Relaxed surfaces of Mo2N (P63/mmc)

Miller indices refer to the conventional cell with roughly a = 2.9 Å, c = 20.2 Å. A slab's termination, or an adsorbate's site, needn't be the most stable one. Unless it was free, the lattice is the bulk crystal's, which may come from another functional.

A (0001) slab (16 Mo and 8 N atoms), relaxed in RPBE:
24
Lattice="2.8936 0 0 0 5.0119 0 0 0 34.8748" pbc="T T F"
N 0 4.734 7.623
Mo 1.447 0.689 8.558
Mo 0 3.163 8.753
Mo 0 0.032 10.928
Mo 1.447 2.565 10.966
N 1.447 0.871 12.379
N 0 3.388 12.368
Mo 0 0.045 13.762
Mo 1.447 2.547 13.762
Mo 1.447 0.835 16.072
Mo 0 3.336 16.076
N 1.447 2.508 17.442
N 0 5.01 17.433
Mo 0 1.671 18.802
Mo 1.447 4.182 18.799
Mo 1.447 2.461 21.113
Mo 0 4.971 21.113
N 0 1.635 22.496
N 1.447 4.13 22.507
Mo 1.447 2.474 23.946
Mo 0 4.953 23.909
Mo 1.447 4.355 26.122
Mo 0 1.817 26.316
N 1.447 2.783 27.252

A (0001) slab with H added as an adsorbate (1 H, 64 Mo and 32 N atoms), relaxed in RPBE with the first 52 atoms held:
97
Lattice="5.7872 5.0119 0 -5.7872 5.0119 0 0 0 34.8748" pbc="T T F"
N -2.894 4.734 6.373
N 0 4.734 6.373
N 2.894 4.734 6.373
N 0 9.746 6.373
Mo -4.34 5.701 7.308
Mo -1.447 5.701 7.308
Mo 1.447 5.701 7.308
Mo 4.34 5.701 7.308
Mo -2.894 3.163 7.503
Mo 0 3.163 7.503
Mo 2.894 3.163 7.503
Mo 0 8.175 7.503
Mo 0 0.032 9.678
Mo -1.447 2.565 9.716
Mo 1.447 2.565 9.716
Mo -2.894 5.044 9.678
Mo 0 5.044 9.678
Mo 2.894 5.044 9.678
Mo -1.447 7.577 9.716
Mo 1.447 7.577 9.716
N -2.894 3.388 11.118
N 0 3.388 11.118
N 2.894 3.388 11.118
N -4.34 5.883 11.129
N -1.447 5.883 11.129
N 1.447 5.883 11.129
N 4.34 5.883 11.129
N 0 8.4 11.118
Mo 0 0.045 12.512
Mo -1.447 2.547 12.512
Mo 1.447 2.547 12.512
Mo -2.894 5.057 12.512
Mo 0 5.057 12.512
Mo 2.894 5.057 12.512
Mo -1.447 7.559 12.512
Mo 1.447 7.559 12.512
Mo -2.894 3.336 14.826
Mo 0 3.336 14.826
Mo 2.894 3.336 14.826
Mo -4.34 5.847 14.822
Mo -1.447 5.847 14.822
Mo 1.447 5.847 14.822
Mo 4.34 5.847 14.822
Mo 0 8.348 14.826
N -1.447 2.508 16.192
N 1.447 2.508 16.192
N -2.894 5.01 16.183
N 0 5.01 16.183
N 2.894 5.01 16.183
N -1.447 7.519 16.192
N 1.447 7.519 16.192
N 0 10.022 16.183
Mo -4.34 4.179 17.546
Mo -1.45 4.184 17.55
Mo 4.344 4.184 17.55
Mo -0.002 1.674 17.552
Mo 1.447 4.187 17.55
Mo -2.892 6.686 17.552
Mo 0 6.683 17.55
Mo 2.893 6.683 17.55
Mo -1.451 2.465 19.862
Mo 1.447 2.47 19.854
Mo -2.895 4.976 19.859
Mo -0.002 4.976 19.869
Mo 2.896 4.976 19.869
Mo -1.443 7.477 19.862
Mo 1.447 7.473 19.875
Mo 0.001 9.988 19.859
N 0.001 1.644 21.248
N -1.458 4.128 21.246
N 1.447 4.126 21.248
N 4.352 4.128 21.246
N -2.894 6.655 21.248
N -4.34 4.132 21.257
N 0.004 6.648 21.254
N 2.89 6.648 21.254
Mo -1.454 2.48 22.705
Mo 1.447 2.482 22.688
Mo -2.901 4.966 22.65
Mo -0.004 4.953 22.672
Mo 2.898 4.953 22.672
Mo -1.439 7.491 22.705
Mo 1.447 7.496 22.723
Mo 0.008 9.978 22.65
Mo 1.447 4.55 24.814
Mo -4.34 4.394 24.921
Mo -1.539 4.443 24.878
Mo 4.433 4.443 24.878
Mo -0.006 1.894 25.042
Mo -2.887 6.906 25.042
Mo -0.007 6.891 25.075
Mo 2.901 6.891 25.075
N -1.397 2.887 26.011
N -1.496 7.899 26.011
N 1.447 2.947 26.073
N 1.447 7.85 26.053
H 1.447 3.108 27.089

A (0001) slab with H added as an adsorbate (1 H, 64 Mo and 32 N atoms), relaxed in RPBE with the first 52 atoms held:
97
Lattice="5.7872 5.0119 0 -5.7872 5.0119 0 0 0 34.8748" pbc="T T F"
N -2.894 4.734 6.373
N 0 4.734 6.373
N 2.894 4.734 6.373
N 0 9.746 6.373
Mo -4.34 5.701 7.308
Mo -1.447 5.701 7.308
Mo 1.447 5.701 7.308
Mo 4.34 5.701 7.308
Mo -2.894 3.163 7.503
Mo 0 3.163 7.503
Mo 2.894 3.163 7.503
Mo 0 8.175 7.503
Mo 0 0.032 9.678
Mo -1.447 2.565 9.716
Mo 1.447 2.565 9.716
Mo -2.894 5.044 9.678
Mo 0 5.044 9.678
Mo 2.894 5.044 9.678
Mo -1.447 7.577 9.716
Mo 1.447 7.577 9.716
N -2.894 3.388 11.118
N 0 3.388 11.118
N 2.894 3.388 11.118
N -4.34 5.883 11.129
N -1.447 5.883 11.129
N 1.447 5.883 11.129
N 4.34 5.883 11.129
N 0 8.4 11.118
Mo 0 0.045 12.512
Mo -1.447 2.547 12.512
Mo 1.447 2.547 12.512
Mo -2.894 5.057 12.512
Mo 0 5.057 12.512
Mo 2.894 5.057 12.512
Mo -1.447 7.559 12.512
Mo 1.447 7.559 12.512
Mo -2.894 3.336 14.826
Mo 0 3.336 14.826
Mo 2.894 3.336 14.826
Mo -4.34 5.847 14.822
Mo -1.447 5.847 14.822
Mo 1.447 5.847 14.822
Mo 4.34 5.847 14.822
Mo 0 8.348 14.826
N -1.447 2.508 16.192
N 1.447 2.508 16.192
N -2.894 5.01 16.183
N 0 5.01 16.183
N 2.894 5.01 16.183
N -1.447 7.519 16.192
N 1.447 7.519 16.192
N 0 10.022 16.183
Mo -4.338 4.184 17.549
Mo -1.447 4.183 17.548
Mo 1.447 4.183 17.548
Mo 4.338 4.184 17.549
Mo 0 1.67 17.553
Mo -2.893 6.685 17.553
Mo 0 6.685 17.553
Mo 2.893 6.685 17.553
Mo -1.446 2.472 19.864
Mo 1.446 2.472 19.864
Mo -2.894 4.983 19.863
Mo 0 4.985 19.862
Mo 2.894 4.983 19.863
Mo -1.447 7.485 19.862
Mo 1.447 7.485 19.862
Mo 0 9.994 19.868
N 0 1.642 21.249
N -2.895 6.662 21.247
N 0 6.655 21.25
N 2.895 6.662 21.247
N -4.339 4.139 21.259
N -1.445 4.14 21.256
N 1.445 4.14 21.256
N 4.339 4.139 21.259
Mo -2.891 4.965 22.649
Mo 2.891 4.965 22.649
Mo -1.443 2.485 22.696
Mo 1.443 2.485 22.696
Mo 0 4.967 22.66
Mo -1.453 7.499 22.698
Mo 1.453 7.499 22.698
Mo 0 9.975 22.673
Mo -4.288 4.358 24.875
Mo -1.454 4.36 24.869
Mo 1.454 4.36 24.869
Mo 4.288 4.358 24.875
Mo 0 1.788 25.088
Mo 0 6.825 25.076
Mo -2.887 6.864 25.071
Mo 2.887 6.864 25.071
H 0 0.103 25.949
N -1.449 2.796 26.002
N 1.449 2.796 26.002
N -1.42 7.791 26.017
N 1.42 7.791 26.017

A (0001) slab with H added as an adsorbate (1 H, 64 Mo and 32 N atoms), relaxed in RPBE with the first 52 atoms held:
97
Lattice="5.7872 5.0119 0 -5.7872 5.0119 0 0 0 34.8748" pbc="T T F"
N -2.894 4.734 6.373
N 0 4.734 6.373
N 2.894 4.734 6.373
N 0 9.746 6.373
Mo -4.34 5.701 7.308
Mo -1.447 5.701 7.308
Mo 1.447 5.701 7.308
Mo 4.34 5.701 7.308
Mo -2.894 3.163 7.503
Mo 0 3.163 7.503
Mo 2.894 3.163 7.503
Mo 0 8.175 7.503
Mo 0 0.032 9.678
Mo -1.447 2.565 9.716
Mo 1.447 2.565 9.716
Mo -2.894 5.044 9.678
Mo 0 5.044 9.678
Mo 2.894 5.044 9.678
Mo -1.447 7.577 9.716
Mo 1.447 7.577 9.716
N -2.894 3.388 11.118
N 0 3.388 11.118
N 2.894 3.388 11.118
N -4.34 5.883 11.129
N -1.447 5.883 11.129
N 1.447 5.883 11.129
N 4.34 5.883 11.129
N 0 8.4 11.118
Mo 0 0.045 12.512
Mo -1.447 2.547 12.512
Mo 1.447 2.547 12.512
Mo -2.894 5.057 12.512
Mo 0 5.057 12.512
Mo 2.894 5.057 12.512
Mo -1.447 7.559 12.512
Mo 1.447 7.559 12.512
Mo -2.894 3.336 14.826
Mo 0 3.336 14.826
Mo 2.894 3.336 14.826
Mo -4.34 5.847 14.822
Mo -1.447 5.847 14.822
Mo 1.447 5.847 14.822
Mo 4.34 5.847 14.822
Mo 0 8.348 14.826
N -1.447 2.508 16.192
N 1.447 2.508 16.192
N -2.894 5.01 16.183
N 0 5.01 16.183
N 2.894 5.01 16.183
N -1.447 7.519 16.192
N 1.447 7.519 16.192
N 0 10.022 16.183
Mo -4.34 4.18 17.547
Mo -1.45 4.184 17.55
Mo 1.447 4.184 17.549
Mo 4.344 4.184 17.55
Mo 0.001 1.672 17.553
Mo -2.895 6.684 17.553
Mo 0 6.684 17.552
Mo 2.893 6.684 17.552
Mo -1.449 2.469 19.866
Mo 1.447 2.47 19.858
Mo -2.897 4.979 19.866
Mo -0.003 4.98 19.862
Mo 2.896 4.98 19.862
Mo -1.444 7.481 19.866
Mo 1.447 7.477 19.866
Mo 0.003 9.991 19.866
N 0.005 1.645 21.245
N -2.899 6.657 21.245
N -4.34 4.127 21.261
N -1.46 4.131 21.258
N 1.447 4.134 21.25
N 4.353 4.131 21.258
N -0.001 6.652 21.251
N 2.895 6.652 21.251
Mo -0.016 4.956 22.648
Mo 2.91 4.956 22.648
Mo -1.441 2.477 22.707
Mo 1.447 2.495 22.695
Mo -2.908 4.966 22.668
Mo -1.453 7.489 22.707
Mo 1.447 7.482 22.706
Mo 0.014 9.978 22.668
Mo -1.507 4.418 24.834
Mo 1.447 4.438 24.829
Mo 4.4 4.418 24.834
Mo -4.34 4.283 24.953
Mo 0.007 1.892 25.134
Mo -0.024 6.842 25.054
Mo 2.918 6.842 25.054
Mo -2.9 6.904 25.134
H -4.34 5.837 25.915
N -1.436 2.848 25.993
N 1.447 3 26.038
N 1.447 7.746 26.047
N -1.458 7.86 25.993

A (0001) slab with N added as an adsorbate (64 Mo and 33 N atoms), relaxed in RPBE with the first 52 atoms held:
97
Lattice="5.7872 5.0119 0 -5.7872 5.0119 0 0 0 34.8748" pbc="T T F"
N -2.894 4.734 6.373
N 0 4.734 6.373
N 2.894 4.734 6.373
N 0 9.746 6.373
Mo -4.34 5.701 7.308
Mo -1.447 5.701 7.308
Mo 1.447 5.701 7.308
Mo 4.34 5.701 7.308
Mo -2.894 3.163 7.503
Mo 0 3.163 7.503
Mo 2.894 3.163 7.503
Mo 0 8.175 7.503
Mo 0 0.032 9.678
Mo -1.447 2.565 9.716
Mo 1.447 2.565 9.716
Mo -2.894 5.044 9.678
Mo 0 5.044 9.678
Mo 2.894 5.044 9.678
Mo -1.447 7.577 9.716
Mo 1.447 7.577 9.716
N -2.894 3.388 11.118
N 0 3.388 11.118
N 2.894 3.388 11.118
N -4.34 5.883 11.129
N -1.447 5.883 11.129
N 1.447 5.883 11.129
N 4.34 5.883 11.129
N 0 8.4 11.118
Mo 0 0.045 12.512
Mo -1.447 2.547 12.512
Mo 1.447 2.547 12.512
Mo -2.894 5.057 12.512
Mo 0 5.057 12.512
Mo 2.894 5.057 12.512
Mo -1.447 7.559 12.512
Mo 1.447 7.559 12.512
Mo -2.894 3.336 14.826
Mo 0 3.336 14.826
Mo 2.894 3.336 14.826
Mo -4.34 5.847 14.822
Mo -1.447 5.847 14.822
Mo 1.447 5.847 14.822
Mo 4.34 5.847 14.822
Mo 0 8.348 14.826
N -1.447 2.508 16.192
N 1.447 2.508 16.192
N -2.894 5.01 16.183
N 0 5.01 16.183
N 2.894 5.01 16.183
N -1.447 7.519 16.192
N 1.447 7.519 16.192
N 0 10.022 16.183
Mo 1.449 4.183 17.548
Mo 4.338 4.183 17.548
Mo -2.894 6.685 17.55
Mo -0.001 1.671 17.551
Mo -4.342 4.185 17.55
Mo -1.446 4.185 17.55
Mo 0.001 6.682 17.551
Mo 2.894 6.685 17.55
Mo -1.449 2.503 19.86
Mo 1.447 2.497 19.866
Mo -2.894 5.011 19.863
Mo 0.005 5.009 19.859
Mo 2.894 5.003 19.874
Mo 5.782 5.009 19.859
Mo -1.447 7.509 19.866
Mo 1.449 7.515 19.86
N -4.354 4.167 21.248
N -1.433 4.167 21.248
N -2.894 6.675 21.248
N 2.894 6.687 21.249
N 0.002 1.672 21.258
N 1.46 4.157 21.277
N 4.327 4.157 21.277
N -0.002 6.684 21.258
Mo 0.025 5 22.645
Mo 5.762 5 22.645
Mo -1.433 2.514 22.678
Mo 1.458 2.497 22.71
Mo -2.894 4.978 22.65
Mo 2.894 5.001 22.688
Mo -1.458 7.509 22.71
Mo 1.433 7.526 22.678
Mo -4.386 4.393 24.813
Mo -1.401 4.393 24.813
Mo -0.041 1.811 25.032
Mo 1.463 4.266 24.984
Mo 4.325 4.266 24.984
Mo 0.041 6.823 25.032
Mo -2.894 6.817 25.081
Mo 2.894 6.83 25.235
N -1.431 2.89 26.002
N 1.431 7.902 26.002
N 1.401 2.6 26.052
N 2.894 5.104 26.057
N -1.401 7.612 26.052

A (0001) slab with N added as an adsorbate (64 Mo and 33 N atoms), relaxed in RPBE with the first 52 atoms held:
97
Lattice="5.7872 5.0119 0 -5.7872 5.0119 0 0 0 34.8748" pbc="T T F"
N -2.894 4.734 6.373
N 0 4.734 6.373
N 2.894 4.734 6.373
N 0 9.746 6.373
Mo -4.34 5.701 7.308
Mo -1.447 5.701 7.308
Mo 1.447 5.701 7.308
Mo 4.34 5.701 7.308
Mo -2.894 3.163 7.503
Mo 0 3.163 7.503
Mo 2.894 3.163 7.503
Mo 0 8.175 7.503
Mo 0 0.032 9.678
Mo -1.447 2.565 9.716
Mo 1.447 2.565 9.716
Mo -2.894 5.044 9.678
Mo 0 5.044 9.678
Mo 2.894 5.044 9.678
Mo -1.447 7.577 9.716
Mo 1.447 7.577 9.716
N -2.894 3.388 11.118
N 0 3.388 11.118
N 2.894 3.388 11.118
N -4.34 5.883 11.129
N -1.447 5.883 11.129
N 1.447 5.883 11.129
N 4.34 5.883 11.129
N 0 8.4 11.118
Mo 0 0.045 12.512
Mo -1.447 2.547 12.512
Mo 1.447 2.547 12.512
Mo -2.894 5.057 12.512
Mo 0 5.057 12.512
Mo 2.894 5.057 12.512
Mo -1.447 7.559 12.512
Mo 1.447 7.559 12.512
Mo -2.894 3.336 14.826
Mo 0 3.336 14.826
Mo 2.894 3.336 14.826
Mo -4.34 5.847 14.822
Mo -1.447 5.847 14.822
Mo 1.447 5.847 14.822
Mo 4.34 5.847 14.822
Mo 0 8.348 14.826
N -1.447 2.508 16.192
N 1.447 2.508 16.192
N -2.894 5.01 16.183
N 0 5.01 16.183
N 2.894 5.01 16.183
N -1.447 7.519 16.192
N 1.447 7.519 16.192
N 0 10.022 16.183
Mo -4.34 4.184 17.548
Mo 1.447 4.184 17.549
Mo 0 6.687 17.549
Mo 2.894 6.687 17.549
Mo 0.001 1.673 17.55
Mo -1.448 4.184 17.551
Mo 4.341 4.184 17.551
Mo -2.894 6.685 17.55
Mo -1.442 2.479 19.871
Mo 1.447 2.475 19.871
Mo -2.898 4.989 19.869
Mo -0.003 4.986 19.854
Mo 2.896 4.986 19.854
Mo -1.451 7.491 19.871
Mo 1.447 7.492 19.86
Mo 0.004 10.001 19.869
N -4.34 4.132 21.237
N 1.447 4.136 21.235
N 0.015 1.649 21.254
N -1.463 4.145 21.261
N 4.356 4.145 21.261
N -2.909 6.66 21.254
N 0.002 6.664 21.255
N 2.892 6.664 21.255
Mo -0.02 4.971 22.62
Mo 2.913 4.971 22.62
Mo -1.449 2.472 22.69
Mo 1.447 2.519 22.743
Mo -2.919 4.978 22.687
Mo -1.445 7.484 22.69
Mo 1.447 7.505 22.697
Mo 0.026 9.99 22.687
Mo -1.435 4.408 24.776
Mo 4.329 4.408 24.776
Mo 1.447 4.435 24.876
Mo -0.052 6.863 25.022
Mo 2.946 6.863 25.022
Mo -4.34 4.237 25.084
Mo 0.044 1.85 25.195
Mo -2.938 6.862 25.195
N -1.404 2.848 25.972
N -1.49 7.86 25.972
N -4.34 5.76 26.13
N 1.447 7.575 26.074
N 1.447 3.182 26.156
